Relaxed structures: Pt(001) on CaTiO3(100) (orthorhombic perovskite structure)

The metal film is strained to fit the substrate, and the learned potential PET-MAD placed it. DFT then relaxed the substrate's upper half and the film's two nearest planes, with the rest of the film rigid.

The interface (24 Ca, 72 O, 64 Pt and 24 Ti atoms), relaxed in r2SCAN+rVV10:
184
Lattice="-7.6078 0 0 0 -16.0515 0 0 0 28.9793" pbc="T T F"
O -7.503 -14.325 5.5
O -3.908 -14.325 5.5
O -7.503 -8.975 5.5
O -3.908 -8.975 5.5
O -7.503 -3.625 5.5
O -3.908 -3.624 5.5
O -5.705 -11.064 6.15
O -5.705 -5.713 6.15
O -5.705 -0.363 6.15
Ca -1.901 -13.371 6.242
Ca -1.901 -8.02 6.242
Ca -1.901 -2.67 6.242
O -1.902 -15.93 6.401
O -1.902 -10.58 6.401
O -1.902 -5.229 6.401
Ti -7.523 -15.794 6.456
Ti -3.887 -15.794 6.456
Ti -7.523 -10.444 6.456
Ti -3.887 -10.444 6.456
Ti -7.523 -5.093 6.456
Ti -3.887 -5.093 6.456
Ca -5.705 -13.277 6.593
Ca -5.705 -7.927 6.593
Ca -5.705 -2.576 6.593
O -3.572 -12.311 7.515
O -0.231 -12.311 7.515
O -3.572 -6.961 7.515
O -0.231 -6.961 7.515
O -3.572 -1.61 7.515
O -0.231 -1.61 7.515
O -7.314 -14.991 8.074
O -4.096 -14.991 8.074
O -7.314 -9.641 8.074
O -4.096 -9.641 8.074
O -7.314 -4.29 8.074
O -4.096 -4.29 8.074
Ca -1.902 -10.713 8.905
Ca -1.902 -5.363 8.905
Ca -1.902 -0.012 8.905
Ti -3.799 -13.243 9.105
Ti -0.005 -13.243 9.105
O -5.706 -12.961 9.055
Ti -3.799 -7.893 9.105
Ti -0.005 -7.893 9.105
O -5.706 -7.611 9.055
Ti -3.799 -2.542 9.105
Ti -0.005 -2.542 9.105
O -5.706 -2.26 9.055
O -1.902 -13.769 9.19
O -1.902 -8.418 9.19
O -1.902 -3.068 9.19
Ca -5.706 -15.957 9.478
Ca -5.706 -10.606 9.478
Ca -5.706 -5.256 9.478
O -3.496 -11.818 10.292
O -0.308 -11.818 10.292
O -3.496 -6.468 10.292
O -0.308 -6.468 10.292
O -3.496 -1.117 10.292
O -0.308 -1.117 10.292
O -7.325 -14.483 10.783
O -4.101 -14.48 10.786
O -7.324 -9.142 10.769
O -4.096 -9.14 10.771
O -7.304 -3.788 10.774
O -4.093 -3.794 10.769
Ca -1.906 -13.293 11.596
Ca -1.889 -7.965 11.565
Ca -1.904 -2.593 11.57
O -5.708 -11.075 11.813
O -5.699 -5.747 11.806
O -5.715 -0.37 11.812
Ti -3.815 -15.925 11.946
Ti -0.002 -15.929 11.941
Ti -3.825 -10.599 11.926
Ti -0.017 -10.605 11.934
Ti -3.79 -5.25 11.912
Ti -7.584 -5.243 11.917
O -1.913 -15.648 12.005
O -1.912 -10.308 11.995
O -1.886 -4.951 11.981
Ca -5.694 -2.639 12.049
Ca -5.731 -13.354 12.101
Ca -5.707 -8.028 12.078
O -3.514 -6.997 12.935
O -3.523 -1.629 12.947
O -3.526 -12.312 12.988
O -0.266 -12.324 12.963
O -0.295 -6.967 12.973
O -0.29 -1.624 12.964
O -7.373 -9.635 13.526
O -4.017 -4.343 13.535
O -7.398 -15.041 13.573
O -4.077 -15.026 13.571
O -4.056 -9.663 13.551
O -7.327 -4.337 13.554
Ca -1.83 -5.317 14.428
O -5.684 -2.436 14.405
Ca -1.893 -15.998 14.483
O -5.754 -13.141 14.45
Ca -2.009 -10.652 14.45
Ti -3.725 -7.891 14.515
Ti -0.035 -7.89 14.532
O -5.683 -7.788 14.462
Ti -3.75 -2.575 14.499
Ti -0.049 -2.572 14.5
Ti -3.806 -13.234 14.567
Ti -0.093 -13.245 14.588
O -1.877 -3.077 14.636
O -1.943 -13.733 14.675
O -1.886 -8.398 14.699
Ca -5.792 -10.709 14.804
Ca -5.633 -5.399 14.806
Ca -5.72 -0.054 14.847
O -0.312 -11.674 15.52
O -3.565 -6.359 15.51
O -3.855 -11.697 15.574
O -0.068 -6.38 15.578
O -3.586 -1.075 15.55
O -0.093 -1.082 15.607
Pt -6.9 -13.932 17.396
Pt -4.978 -11.909 17.412
Pt -1.169 -11.878 17.408
Pt -6.853 -5.822 17.431
Pt -3.063 -5.772 17.405
Pt -4.977 -3.831 17.437
Pt -6.842 -1.874 17.377
Pt -3.079 -1.868 17.399
Pt -3.114 -13.93 17.48
Pt -6.832 -9.803 17.515
Pt -3.055 -9.805 17.535
Pt -4.99 -7.889 17.528
Pt -1.138 -3.829 17.502
Pt -5.032 -15.836 17.625
Pt -1.228 -15.832 17.566
Pt -1.183 -7.899 17.563
Pt -1.158 -13.832 19.439
Pt -6.827 -11.863 19.382
Pt -3.022 -11.86 19.402
Pt -5.015 -5.818 19.419
Pt -1.206 -5.82 19.445
Pt -6.889 -3.817 19.431
Pt -3.095 -3.824 19.399
Pt -5.016 -1.834 19.431
Pt -1.204 -1.83 19.434
Pt -6.909 -15.871 19.482
Pt -3.079 -15.875 19.488
Pt -4.981 -13.831 19.468
Pt -4.962 -9.867 19.471
Pt -1.155 -9.867 19.467
Pt -6.885 -7.821 19.483
Pt -3.09 -7.816 19.474
Pt -4.982 -15.852 21.409
Pt -1.178 -15.852 21.409
Pt -6.884 -13.846 21.409
Pt -3.08 -13.846 21.409
Pt -4.982 -11.839 21.409
Pt -1.178 -11.839 21.409
Pt -6.884 -9.833 21.409
Pt -3.08 -9.833 21.409
Pt -4.982 -7.827 21.409
Pt -1.178 -7.827 21.409
Pt -6.884 -5.82 21.409
Pt -3.08 -5.82 21.409
Pt -4.982 -3.814 21.409
Pt -1.178 -3.814 21.409
Pt -6.884 -1.807 21.409
Pt -3.08 -1.807 21.409
Pt -6.884 -15.852 23.371
Pt -3.08 -15.852 23.371
Pt -4.982 -13.846 23.371
Pt -1.178 -13.846 23.371
Pt -6.884 -11.839 23.371
Pt -3.08 -11.839 23.371
Pt -4.982 -9.833 23.371
Pt -1.178 -9.833 23.371
Pt -6.884 -7.827 23.371
Pt -3.08 -7.827 23.371
Pt -4.982 -5.82 23.371
Pt -1.178 -5.82 23.371
Pt -6.884 -3.814 23.371
Pt -3.08 -3.814 23.371
Pt -4.982 -1.807 23.371
Pt -1.178 -1.807 23.371

The substrate's slab alone (24 Ca, 72 O and 24 Ti atoms), relaxed in r2SCAN+rVV10:
120
Lattice="-7.6078 0 0 0 -16.0515 0 0 0 28.9793" pbc="T T F"
O -7.503 -14.325 5.5
O -3.908 -14.325 5.5
O -7.503 -8.975 5.5
O -3.908 -8.975 5.5
O -7.503 -3.625 5.5
O -3.908 -3.624 5.5
O -5.705 -11.064 6.15
O -5.705 -5.713 6.15
O -5.705 -0.363 6.15
Ca -1.901 -13.371 6.242
Ca -1.901 -8.02 6.242
Ca -1.901 -2.67 6.242
O -1.902 -15.93 6.401
O -1.902 -10.58 6.401
O -1.902 -5.229 6.401
Ti -7.523 -15.794 6.456
Ti -3.887 -15.794 6.456
Ti -7.523 -10.444 6.456
Ti -3.887 -10.444 6.456
Ti -7.523 -5.093 6.456
Ti -3.887 -5.093 6.456
Ca -5.705 -13.277 6.592
Ca -5.705 -7.927 6.592
Ca -5.705 -2.576 6.592
O -3.572 -12.311 7.515
O -0.231 -12.311 7.515
O -3.572 -6.961 7.515
O -0.231 -6.961 7.515
O -3.572 -1.61 7.515
O -0.231 -1.61 7.515
O -7.314 -14.991 8.074
O -4.096 -14.991 8.074
O -7.314 -9.641 8.074
O -4.096 -9.641 8.074
O -7.314 -4.29 8.074
O -4.096 -4.29 8.074
Ca -1.902 -10.713 8.905
Ca -1.902 -5.363 8.905
Ca -1.902 -0.012 8.905
Ti -3.799 -13.243 9.105
Ti -0.005 -13.243 9.105
O -5.706 -12.961 9.055
Ti -3.799 -7.893 9.105
Ti -0.005 -7.893 9.105
O -5.706 -7.611 9.055
Ti -3.799 -2.542 9.105
Ti -0.005 -2.542 9.105
O -5.706 -2.26 9.055
O -1.902 -13.769 9.19
O -1.902 -8.418 9.19
O -1.902 -3.068 9.19
Ca -5.706 -15.957 9.478
Ca -5.706 -10.606 9.478
Ca -5.706 -5.256 9.478
O -3.496 -11.818 10.292
O -0.308 -11.818 10.292
O -3.496 -6.468 10.292
O -0.308 -6.468 10.292
O -3.496 -1.117 10.292
O -0.308 -1.117 10.292
O -7.3 -14.485 10.773
O -4.112 -14.485 10.773
O -7.3 -9.134 10.773
O -4.112 -9.134 10.773
O -7.3 -3.784 10.773
O -4.112 -3.784 10.773
Ca -1.902 -13.287 11.549
Ca -1.902 -7.936 11.549
Ca -1.902 -2.586 11.549
O -5.706 -11.103 11.839
O -5.706 -5.752 11.839
O -5.706 -0.402 11.839
Ti -7.601 -15.923 11.94
Ti -3.811 -15.923 11.94
Ti -7.601 -10.572 11.94
Ti -3.811 -10.572 11.94
Ti -7.601 -5.221 11.94
Ti -3.811 -5.221 11.94
O -1.902 -15.638 11.991
O -1.902 -10.287 11.991
O -1.902 -4.937 11.991
Ca -5.706 -13.392 12.143
Ca -5.706 -8.042 12.143
Ca -5.706 -2.691 12.143
O -3.5 -12.325 12.961
O -0.305 -12.325 12.96
O -3.5 -6.975 12.961
O -0.305 -6.975 12.96
O -3.5 -1.624 12.961
O -0.305 -1.624 12.96
O -7.364 -15.007 13.541
O -4.048 -15.008 13.541
O -7.364 -9.657 13.541
O -4.048 -9.657 13.541
O -7.364 -4.306 13.541
O -4.048 -4.307 13.541
Ca -1.902 -15.973 14.455
Ca -1.902 -10.623 14.455
Ca -1.902 -5.272 14.455
O -5.706 -13.208 14.601
Ti -3.715 -13.139 14.572
Ti -0.09 -13.139 14.572
O -5.706 -7.858 14.601
Ti -3.715 -7.788 14.572
Ti -0.09 -7.788 14.572
O -5.706 -2.507 14.601
Ti -3.715 -2.438 14.572
Ti -0.09 -2.438 14.572
Ca -5.706 -10.771 14.804
Ca -5.706 -5.42 14.804
Ca -5.706 -0.07 14.804
O -1.902 -13.764 14.881
O -1.902 -8.413 14.881
O -1.902 -3.063 14.881
O -3.685 -11.68 15.546
O -0.12 -11.68 15.546
O -3.685 -6.33 15.546
O -0.12 -6.33 15.546
O -3.685 -0.979 15.546
O -0.12 -0.979 15.546

The strained film alone (64 Pt atoms), relaxed in r2SCAN+rVV10:
64
Lattice="-7.6078 0 0 0 -16.0515 0 0 0 28.9793" pbc="T T F"
Pt -5.687 -15.751 17.785
Pt -1.883 -15.751 17.785
Pt -7.589 -13.744 17.785
Pt -3.785 -13.744 17.785
Pt -5.687 -11.738 17.785
Pt -1.883 -11.738 17.785
Pt -7.589 -9.732 17.785
Pt -3.785 -9.732 17.785
Pt -5.687 -7.725 17.785
Pt -1.883 -7.725 17.785
Pt -7.589 -5.719 17.785
Pt -3.785 -5.719 17.785
Pt -5.687 -3.712 17.785
Pt -1.883 -3.712 17.785
Pt -7.589 -1.706 17.785
Pt -3.785 -1.706 17.785
Pt -7.588 -15.748 19.715
Pt -3.784 -15.748 19.715
Pt -5.686 -13.742 19.715
Pt -1.882 -13.742 19.715
Pt -7.588 -11.735 19.715
Pt -3.784 -11.735 19.715
Pt -5.686 -9.729 19.715
Pt -1.882 -9.729 19.715
Pt -7.588 -7.722 19.715
Pt -3.784 -7.722 19.715
Pt -5.686 -5.716 19.715
Pt -1.882 -5.716 19.715
Pt -7.588 -3.71 19.715
Pt -3.784 -3.71 19.715
Pt -5.686 -1.703 19.715
Pt -1.882 -1.703 19.715
Pt -5.685 -15.744 21.67
Pt -1.881 -15.744 21.67
Pt -7.587 -13.737 21.67
Pt -3.783 -13.737 21.67
Pt -5.685 -11.731 21.67
Pt -1.881 -11.731 21.67
Pt -7.587 -9.725 21.67
Pt -3.783 -9.725 21.67
Pt -5.685 -7.718 21.67
Pt -1.881 -7.718 21.67
Pt -7.587 -5.712 21.67
Pt -3.783 -5.712 21.67
Pt -5.685 -3.705 21.67
Pt -1.881 -3.705 21.67
Pt -7.587 -1.699 21.67
Pt -3.783 -1.699 21.67
Pt -7.587 -15.744 23.633
Pt -3.783 -15.744 23.633
Pt -5.685 -13.737 23.633
Pt -1.881 -13.737 23.633
Pt -7.587 -11.731 23.633
Pt -3.783 -11.731 23.633
Pt -5.685 -9.725 23.633
Pt -1.881 -9.725 23.633
Pt -7.587 -7.718 23.633
Pt -3.783 -7.718 23.633
Pt -5.685 -5.712 23.633
Pt -1.881 -5.712 23.633
Pt -7.587 -3.705 23.633
Pt -3.783 -3.705 23.633
Pt -5.685 -1.699 23.633
Pt -1.881 -1.699 23.633
